Relaxed surfaces of Ba2Li2S3O12 (P213)

Miller indices refer to the conventional cell with roughly a = 9.8 Å. A slab's termination, or an adsorbate's site, needn't be the most stable one. Unless it was free, the lattice is the bulk crystal's, which may come from another functional.

A (100) slab (16 Ba, 16 Li, 96 O and 24 S atoms), relaxed in r2SCAN with the first 96 atoms held:
152
Lattice="9.9212 0 0 0 9.9212 0 0 0 36.5882" pbc="T T F"
S 0.179 2.305 12.145
O 1.626 2.356 12.314
O 6.564 4.716 12.394
Li 0.779 9.142 12.554
Ba 9.253 5.629 12.665
O 2.277 4.861 12.861
O 1.706 7.176 13.005
O 4.021 6.564 13.089
O 4.488 2.277 13.234
S 7.616 8.733 13.155
O 9.448 2.684 13.433
S 2.655 6.149 13.512
O 8.981 8.318 13.578
O 6.667 7.706 13.662
O 7.237 0.099 13.806
Ba 4.292 9.253 14.002
Li 5.74 5.74 14.113
O 1.603 0.244 14.273
O 6.586 2.605 14.353
S 5.14 2.655 14.522
O 4.716 4.021 14.937
O 7.706 5.289 15.04
O 2.605 5.98 14.959
Li 8.198 1.723 15.057
Ba 1.818 3.142 15.152
O 4.632 1.706 15.549
O 0.099 5.434 15.61
S 1.188 9.742 15.639
O 1.02 8.295 15.689
O 8.901 3.335 15.939
O 9.822 0.473 16.017
S 8.733 4.782 15.989
O 5.289 6.667 16.079
Ba 8.103 8.103 16.476
O 2.215 0.328 16.588
Li 1.723 6.684 16.571
O 7.316 1.02 16.668
O 5.205 8.981 16.691
S 4.782 7.616 17.106
O 3.335 7.566 17.274
O 8.318 5.205 17.354
Li 4.181 0.779 17.515
Ba 5.629 4.292 17.626
O 2.684 5.06 17.821
O 3.254 2.745 17.966
O 0.94 3.357 18.05
S 7.266 1.188 18.115
O 0.473 7.644 18.195
O 5.434 7.237 18.393
O 5.901 1.603 18.539
S 2.305 3.772 18.473
O 8.215 2.215 18.622
O 7.644 9.822 18.767
Ba 0.668 0.668 18.963
Li 9.142 4.181 19.074
O 3.357 9.677 19.234
O 8.295 7.316 19.314
S 9.742 7.266 19.482
O 2.356 3.941 19.92
O 0.244 5.901 19.898
O 7.176 4.632 20.001
Li 6.684 8.198 20.018
Ba 3.142 6.779 20.112
O 0.328 8.215 20.509
S 3.772 0.179 20.599
O 3.941 1.626 20.65
O 4.861 4.488 20.571
S 6.149 5.14 20.949
O 5.98 6.586 20.899
O 9.593 3.254 21.04
O 5.06 9.448 20.978
Ba 6.779 1.818 21.437
Li 3.237 3.237 21.531
O 2.745 9.593 21.548
O 7.566 8.901 21.629
O 9.677 0.94 21.651
S 0.179 2.305 22.066
O 1.626 2.356 22.235
O 6.564 4.716 22.315
Li 0.779 9.142 22.475
Ba 9.253 5.629 22.586
O 2.277 4.861 22.782
O 1.706 7.176 22.926
O 4.021 6.564 23.01
S 7.616 8.733 23.076
O 4.488 2.277 23.156
O 9.448 2.684 23.354
S 2.655 6.149 23.434
O 8.981 8.318 23.499
O 6.667 7.706 23.583
O 7.237 0.099 23.728
Ba 4.292 9.253 23.923
Li 5.74 5.74 24.034
O 1.603 0.244 24.195
O 6.586 2.605 24.274
S 5.14 2.655 24.443
O 2.466 2.47 7.725
O 2.135 4.912 7.782
O 0.324 3.322 8.322
S 1.794 3.613 8.36
O 0.729 7.815 8.486
Ba 1.198 0.598 9.092
O 8.337 7.787 9.238
Li 9.103 4.319 9.474
O 3.559 8.93 9.54
S 9.728 7.504 9.595
O 2.18 3.668 9.816
O 9.877 6.055 9.994
Ba 2.907 6.232 10.023
O 7.147 4.308 10.114
O 3.737 1.292 10.298
Li 6.745 7.958 10.305
O 5.866 6.322 10.646
S 3.818 9.801 10.71
O 4.832 4.164 10.794
O 0.261 8.3 10.762
S 6.097 4.903 10.976
O 9.567 3.28 11.154
Li 3.229 2.97 11.299
O 5.165 9.528 11.279
O 9.671 0.956 11.698
Ba 6.82 1.853 11.694
O 7.573 8.889 11.706
O 2.797 9.52 11.745
O 7.758 5.362 24.843
Ba 1.859 3.107 24.894
O 4.711 4.005 24.89
O 2.612 5.993 24.883
Li 8.189 1.99 25.289
O 0.204 5.354 25.31
O 4.607 1.681 25.435
S 1.137 0.058 25.613
O 9.793 0.797 25.794
O 5.221 6.582 25.826
S 8.778 5.081 25.878
O 0.906 8.559 25.943
O 8.698 3.668 26.29
Li 1.785 6.924 26.283
O 2.187 0.653 26.475
Ba 7.867 8.65 26.565
O 4.916 8.826 26.594
O 7.141 1.293 26.772
O 8.52 5.952 27.048
S 4.767 7.378 26.994
Li 4.142 0.642 27.114
O 3.376 7.095 27.35
Ba 6.159 4.363 27.496
O 5.69 7.066 28.102
S 6.755 1.348 28.228
O 5.285 1.638 28.266
O 7.095 0.048 28.807
O 7.427 2.491 28.864

A (100) slab (16 Ba, 16 Li, 96 O and 24 S atoms), relaxed in r2SCAN with the first 108 atoms held:
152
Lattice="9.9212 0 0 0 9.9212 0 0 0 38.7231" pbc="T T F"
O 8.215 2.215 12.249
O 7.644 9.822 12.394
Ba 0.668 0.668 12.589
Li 9.142 4.181 12.7
O 8.295 7.316 12.94
O 3.357 9.677 12.861
S 9.742 7.266 13.109
O 2.356 3.941 13.546
O 0.244 5.901 13.524
O 7.176 4.632 13.627
Li 6.684 8.198 13.644
Ba 3.142 6.779 13.739
O 0.328 8.215 14.136
S 3.772 0.179 14.226
O 4.861 4.488 14.198
O 3.941 1.626 14.276
O 5.98 6.586 14.526
S 6.149 5.14 14.576
O 5.06 9.448 14.604
O 9.593 3.254 14.666
Ba 6.779 1.818 15.063
Li 3.237 3.237 15.158
O 2.745 9.593 15.175
O 9.677 0.94 15.278
O 7.566 8.901 15.255
S 0.179 2.305 15.693
O 1.626 2.356 15.862
O 6.564 4.716 15.941
Li 0.779 9.142 16.102
Ba 9.253 5.629 16.213
O 2.277 4.861 16.408
O 4.021 6.564 16.637
O 1.706 7.176 16.553
S 7.616 8.733 16.702
O 4.488 2.277 16.782
O 9.448 2.684 16.98
S 2.655 6.149 17.06
O 8.981 8.318 17.126
O 6.667 7.706 17.21
O 7.237 0.099 17.354
Ba 4.292 9.253 17.55
Li 5.74 5.74 17.661
O 1.603 0.244 17.821
O 6.586 2.605 17.901
S 5.14 2.655 18.07
O 4.716 4.021 18.485
O 2.605 5.98 18.507
Li 8.198 1.723 18.605
O 7.706 5.289 18.588
Ba 1.818 3.142 18.699
O 4.632 1.706 19.096
O 0.099 5.434 19.158
O 1.02 8.295 19.237
S 1.188 9.742 19.187
O 8.901 3.335 19.486
S 8.733 4.782 19.537
O 9.822 0.473 19.565
O 5.289 6.667 19.627
Ba 8.103 8.103 20.024
O 2.215 0.328 20.135
Li 1.723 6.684 20.118
O 7.316 1.02 20.216
O 5.205 8.981 20.238
S 4.782 7.616 20.654
O 3.335 7.566 20.822
O 8.318 5.205 20.902
Li 4.181 0.779 21.062
Ba 5.629 4.292 21.173
O 2.684 5.06 21.369
O 3.254 2.745 21.514
O 0.94 3.357 21.597
S 7.266 1.188 21.663
O 0.473 7.644 21.743
O 5.434 7.237 21.941
S 2.305 3.772 22.021
O 5.901 1.603 22.086
O 8.215 2.215 22.17
O 7.644 9.822 22.315
Ba 0.668 0.668 22.51
Li 9.142 4.181 22.621
O 3.357 9.677 22.782
O 8.295 7.316 22.862
S 9.742 7.266 23.03
O 0.244 5.901 23.445
O 2.356 3.941 23.468
O 7.176 4.632 23.548
Li 6.684 8.198 23.565
Ba 3.142 6.779 23.66
S 3.772 0.179 24.147
O 4.861 4.488 24.119
O 0.328 8.215 24.057
O 3.941 1.626 24.197
O 5.98 6.586 24.447
S 6.149 5.14 24.497
O 5.06 9.448 24.526
O 9.593 3.254 24.587
Ba 6.779 1.818 24.984
Li 3.237 3.237 25.079
O 2.745 9.593 25.096
O 9.677 0.94 25.199
O 7.566 8.901 25.177
S 0.179 2.305 25.614
O 1.626 2.356 25.783
O 6.564 4.716 25.863
Li 0.779 9.142 26.023
Ba 9.253 5.629 26.134
O 2.277 4.861 26.33
O 1.706 7.176 26.474
O 1.827 0.41 8.217
O 0.821 8.225 8.992
S 1.32 9.604 9.337
O 3.893 6.889 9.721
O 6.267 6.451 9.931
O 0.157 0.373 10.007
Ba 8.214 8.423 10.009
Li 2.047 7.262 10.184
O 7.253 1.085 10.299
S 5.108 7.244 10.441
O 5.426 8.686 10.355
O 2.348 9.398 10.421
Li 4.054 0.055 11.046
Ba 5.288 4.11 11.376
O 3.007 2.735 11.545
O 2.626 5.118 11.49
S 7.248 1.2 11.754
O 0.752 3.536 11.769
O 0.474 7.628 11.814
O 4.974 6.877 11.892
S 2.159 3.829 12.093
O 5.893 1.593 12.235
O 4.028 6.554 26.489
S 7.762 8.789 26.631
O 4.947 1.917 26.831
O 9.448 2.667 26.909
S 2.674 6.16 26.97
O 9.169 8.497 26.954
O 7.295 0.157 27.233
O 6.914 7.696 27.179
Ba 4.633 9.071 27.347
Li 5.868 5.016 27.677
S 4.814 2.283 28.283
O 7.573 4.438 28.303
O 4.495 3.726 28.368
O 2.669 6.045 28.424
Li 7.874 2.301 28.539
Ba 1.708 3.463 28.714
O 9.764 5.333 28.716
O 3.655 1.491 28.792
O 6.028 1.929 29.002
S 8.601 4.644 29.387
O 9.1 3.264 29.731
O 8.095 5.371 30.506

A (110) slab (16 Ba, 16 Li, 96 O and 24 S atoms), relaxed in r2SCAN with the first 80 atoms held:
152
Lattice="9.9212 0 0 0 14.0307 0 0 0 31.3895" pbc="T T F"
O 3.254 9.189 12.142
S 3.772 5.512 12.19
O 8.215 8.35 12.232
S 8.733 12.027 12.184
O 2.605 13.602 12.304
O 0.099 12.755 12.378
O 2.745 4.482 12.502
O 6.667 1.709 12.607
O 0.94 9.562 12.634
Li 0.779 3.508 12.839
O 8.981 2.201 12.98
S 7.616 2.794 12.974
Ba 5.629 10.523 12.996
O 3.941 6.499 13.248
S 2.305 9.556 13.227
O 8.318 11.361 13.449
O 9.677 5.306 13.472
O 5.289 13.296 13.581
O 2.684 10.928 13.677
Ba 4.292 2.562 13.941
Ba 6.779 6.079 13.941
Li 9.142 9.421 13.941
Li 1.723 12.96 13.941
O 7.237 3.243 14.345
O 2.356 8.652 14.37
O 1.02 0.692 14.457
S 0.179 5.978 14.731
O 9.593 7.375 14.676
O 1.603 3.016 14.778
Ba 8.103 0 14.877
O 1.626 5.894 14.885
O 7.176 9.084 14.915
Li 3.237 7.015 15.011
S 4.782 13.241 14.978
O 3.335 13.086 15.062
O 4.861 8.579 15.217
S 1.188 1.751 15.444
O 4.488 5.188 15.481
O 5.434 12.063 15.621
O 5.205 0.469 15.65
O 0.244 10.054 15.739
O 0.473 12.491 15.769
O 9.448 5.335 15.909
S 6.149 8.772 15.945
O 9.822 1.944 16.173
O 8.295 11.468 16.328
Li 8.198 3.508 16.378
S 9.742 11.313 16.411
O 2.215 1.439 16.474
O 6.586 4.629 16.504
Ba 3.142 10.523 16.512
O 6.564 7.507 16.611
O 4.632 3.148 16.714
S 5.14 4.545 16.659
O 5.98 9.831 16.933
O 7.316 1.871 17.02
O 2.277 7.28 17.044
Li 4.181 1.102 17.449
Ba 1.818 4.444 17.449
Ba 9.253 7.961 17.449
Li 6.684 11.593 17.449
O 7.644 13.626 17.713
O 0.328 11.258 17.808
O 4.716 5.217 17.918
O 3.357 13.193 17.94
O 8.901 4.024 18.141
S 7.266 0.967 18.162
Ba 0.668 0 18.394
S 2.655 7.729 18.415
O 4.021 8.322 18.41
Li 5.74 7.015 18.551
O 5.901 0.961 18.755
O 1.706 8.814 18.783
O 7.706 6.041 18.887
O 5.06 11.799 19.012
O 7.566 10.952 19.086
O 8.215 1.334 19.247
O 3.254 2.173 19.158
S 8.733 5.011 19.2
S 3.772 12.527 19.205
O 7.579 1.882 8.031
O 5.097 1.752 8.086
S 6.358 1.911 8.827
O 0.959 2.979 8.942
O 8.925 4.425 8.906
O 3.798 11.068 8.895
O 6.206 11.602 8.96
O 1.258 5.378 9.125
S 0.348 4.246 9.43
Ba 3.593 3.457 9.468
O 6.236 3.238 9.551
Li 7.489 10.371 9.732
S 5.014 11.213 9.702
O 6.506 0.848 9.869
O 7.643 8.5 9.878
O 1.939 0.234 10.105
Li 7.465 4.561 10.21
Ba 9.142 1.267 10.316
O 5.318 9.905 10.386
Ba 1.931 11.624 10.696
O 4.718 12.174 10.829
O 0.261 4.149 10.93
O 3.405 6.222 10.925
O 7.953 6.363 10.933
Li 4.392 8.151 10.888
O 8.882 11.081 11.05
S 7.452 7.746 11.113
O 3.868 1.303 11.217
Li 5.619 14.029 11.302
S 2.503 0.729 11.396
Ba 0.681 6.782 11.446
O 6.044 7.673 11.585
O 1.633 1.792 11.91
O 7.7 13.037 11.866
O 5.037 4.758 12.01
O 7.562 3.929 12.065
O 2.602 6.594 19.325
O 0.077 5.766 19.38
O 6.593 8.731 19.48
O 2.74 11.517 19.523
O 1.083 2.85 19.805
Ba 5.641 3.741 19.944
S 7.463 9.794 19.993
Li 0.658 10.524 20.087
O 8.829 9.22 20.173
S 2.492 2.777 20.277
O 3.921 13.473 20.34
Li 9.353 2.372 20.502
O 2.992 4.16 20.456
O 8.366 4.301 20.464
O 5.222 6.374 20.459
O 9.678 12.38 20.56
Ba 6.891 12.93 20.693
O 0.357 0.618 21.004
Ba 4.181 9.256 21.074
Li 2.505 5.962 21.18
O 6.9 10.289 21.285
O 2.683 2.023 21.511
O 1.546 9.675 21.52
Li 2.528 0.152 21.658
S 0.054 13.341 21.687
O 1.275 7.285 21.838
Ba 8.554 7.066 21.921
S 5.308 6.277 21.959
O 6.218 5.145 22.264
O 5.92 7.544 22.447
O 1.245 12.952 22.429
O 3.964 6.098 22.483
O 8.758 13.486 22.495
S 1.397 8.612 22.563
O 0.137 8.771 23.303
O 2.618 8.641 23.358
